Relaxed surfaces of CuTaN2 (Pna21)

Miller indices refer to the conventional cell with roughly a = 5.7 Å, b = 6.5 Å, c = 5.3 Å. A slab's termination, or an adsorbate's site, needn't be the most stable one. Unless it was free, the lattice is the bulk crystal's, which may come from another functional.

A (100) slab (8 Cu, 16 N and 8 Ta atoms), relaxed in r2SCAN:
32
Lattice="5.4458 0 0 0 6.4807 0 0 0 25.5259" pbc="T T F"
N 2.039 1.322 7.243
Cu 1.694 3.086 7.166
N 1.539 4.815 7.782
Cu 3.668 1.253 8.06
Ta 1.312 0.089 8.499
N 5.018 0.744 9.21
Ta 2.427 3.985 9.403
N 4.343 3.907 9.581
N 2.099 5.778 10.259
Ta 5.099 2.351 10.392
N 1.541 2.637 10.461
Cu 4.489 5.832 10.472
Cu 2.598 2.504 12.124
Ta 2.394 5.717 12.222
N 4.561 2.328 12.32
N 4.337 5.677 12.464
N 1.614 0.804 13.062
N 1.838 4.153 13.206
Ta 5.117 0.764 13.304
Cu 5.321 3.977 13.402
Cu 1.766 0.649 15.054
N 4.264 3.844 15.065
Ta 2.376 4.13 15.134
N 4.822 0.703 15.267
N 1.62 2.574 15.945
Ta 5.15 2.496 16.123
N 2.295 5.737 16.316
Ta 4.035 6.392 17.027
Cu 0.945 5.228 17.466
N 4.262 1.665 17.743
N 4.762 5.159 18.283
Cu 4.417 3.394 18.359

A (210) slab (16 Cu, 32 N and 16 Ta atoms), relaxed in r2SCAN with the first 26 atoms held:
64
Lattice="5.4458 0 0 0 14.1533 0 0 0 25.2434" pbc="T T F"
N 4.66 8.083 10.674
N 2.124 9.866 10.765
Cu 0.099 9.999 10.917
Cu 2.822 13.609 11.082
N 4.847 13.631 11.283
N 2.124 1.437 11.358
Cu 0.099 1.459 11.559
Cu 2.822 5.07 11.723
N 4.847 5.202 11.876
N 1.938 6.985 11.967
Ta 5.435 7.038 12.127
Ta 2.712 10.714 12.441
N 4.66 10.796 12.587
N 1.938 12.491 12.656
Ta 5.435 12.573 12.803
Ta 2.712 2.096 13.117
N 4.66 2.148 13.277
N 2.124 3.931 13.368
Cu 0.099 4.064 13.52
Cu 2.822 7.674 13.685
N 4.847 7.696 13.886
N 2.124 9.655 13.961
Cu 0.099 9.677 14.162
Cu 2.822 13.288 14.326
N 4.847 13.421 14.479
N 1.938 1.05 14.57
N 2.344 11.58 7.247
Cu 4.069 11.06 7.738
Ta 2.695 13.439 8.01
N 1.956 1.1 8.213
N 4.588 13.737 8.178
N 1.926 8.418 8.614
Cu 0.122 1.404 8.703
Cu 0.696 6.996 8.71
Ta 1.724 10.36 8.747
N 4.841 5.66 8.813
Cu 3.015 5.389 9.114
N 5.301 10.822 9.077
N 1.916 12.662 9.634
Ta 5.419 12.766 9.602
Ta 2.588 2.309 9.684
N 4.516 2.558 9.827
N 1.845 4.12 9.911
Ta 5.347 4.372 10.093
Ta 2.749 7.958 10.413
Ta 0.026 1.175 14.831
Ta 2.624 4.761 15.15
N 4.568 5.013 15.332
N 1.793 6.575 15.416
Ta 5.311 6.824 15.56
Ta 2.696 10.521 15.642
N 4.639 10.625 15.61
Cu 0.292 3.744 16.13
N 2.578 12.464 16.167
N 2.118 3.473 16.431
Cu 3.419 2.138 16.534
Cu 2.845 7.729 16.541
Ta 4.446 12.926 16.496
N 4.649 0.715 16.63
N 4.679 8.033 17.03
N 1.865 9.549 17.066
Ta 5.418 9.847 17.233
Cu 1.346 12.226 17.505
N 5.067 11.707 17.997

A (110) slab (12 Cu, 24 N and 12 Ta atoms), relaxed in r2SCAN with the first 20 atoms held:
48
Lattice="5.4458 0 0 0 8.6207 0 0 0 27.5707" pbc="T T F"
N 2.124 4.132 11.389
Cu 0.099 4.214 11.573
Cu 2.822 2.16 11.724
N 4.847 2.242 11.909
N 2.124 7.116 12.552
Cu 0.099 7.289 12.657
Ta 2.712 5.291 12.867
N 4.66 5.389 13.003
N 1.938 1.569 13.562
Ta 5.435 1.692 13.677
Ta 2.712 8.431 13.893
N 4.66 8.553 14.009
N 1.938 4.733 14.568
Ta 5.435 4.832 14.704
Cu 2.822 2.834 14.914
N 4.847 3.006 15.019
N 2.124 7.881 15.662
Cu 0.099 7.963 15.847
Cu 2.822 5.909 15.997
N 4.847 5.991 16.182
N 3.821 8.189 7.795
Cu 2.307 7.168 7.975
N 2.418 3.036 8.249
N 1.024 5.969 8.46
Ta 3.263 1.33 8.621
Ta 4.851 6.931 8.948
N 5.074 1.929 8.971
Cu 4.688 3.75 9.171
Ta 2.088 4.544 9.366
N 3.823 5.403 9.447
N 2.29 0.921 10.257
Ta 0.357 1.138 10.544
N 5.106 7.944 10.628
Cu 3.144 7.956 11.099
Cu 0.422 2.17 16.473
N 2.383 2.183 16.941
Ta 3.08 0.368 17.024
N 5.012 0.583 17.312
N 1.105 4.725 18.126
Ta 4.815 5.584 18.205
Cu 1.968 6.379 18.4
Ta 2.133 3.197 18.622
N 2.353 8.2 18.599
Ta 0.541 0.179 18.949
N 3.751 4.16 19.11
N 5.144 7.093 19.322
Cu 5.035 2.961 19.594
N 1.103 1.94 19.775

A (011) slab (12 Cu, 24 N and 12 Ta atoms), relaxed in r2SCAN with the first 16 atoms held:
48
Lattice="5.6847 0 0 0 8.465 0 0 0 26.6926" pbc="T T F"
Cu 0.621 2.023 11.619
Cu 2.222 6.256 11.619
N 5.313 3.861 12.008
N 3.214 8.093 12.008
Cu 3.463 3.246 12.647
Cu 5.064 7.479 12.647
N 0.428 0.767 13.209
N 2.415 4.999 13.209
Ta 2.303 0.31 13.592
Ta 0.539 4.542 13.592
N 3.27 1.897 14.158
N 5.257 6.13 14.158
Ta 5.146 1.598 14.675
Ta 3.381 5.831 14.675
N 0.372 3.276 15.073
N 2.471 7.509 15.073
Cu 2.691 1.449 7.948
N 3.217 3.199 7.866
Cu 0.147 5.681 7.949
N 5.305 7.431 7.864
Cu 4.844 2.594 8.718
Cu 3.678 6.826 8.717
N 0.391 4.148 8.999
N 2.448 8.38 8.998
Ta 2.302 3.779 9.406
Ta 0.536 8.013 9.403
N 5.274 1.167 10.02
N 3.249 5.399 10.021
Ta 3.386 0.874 10.469
Ta 5.138 5.106 10.47
N 2.486 2.528 10.959
N 0.353 6.762 10.956
Cu 2.385 3.056 15.609
Cu 0.56 6.959 15.695
N 5.363 0.513 16.331
N 3.058 4.85 16.329
Cu 2.652 0.075 16.726
Cu 4.938 5.197 16.961
N 2.516 1.857 17.538
Ta 0.55 1.972 17.503
N 5.089 3.471 17.815
N 0.531 6.332 17.859
Ta 2.367 5.604 18.044
Ta 5.006 7.857 18.01
N 3.252 7.277 18.385
Ta 3.713 2.678 18.817
N 5.282 1.095 19.011
N 2.711 4.232 19.332
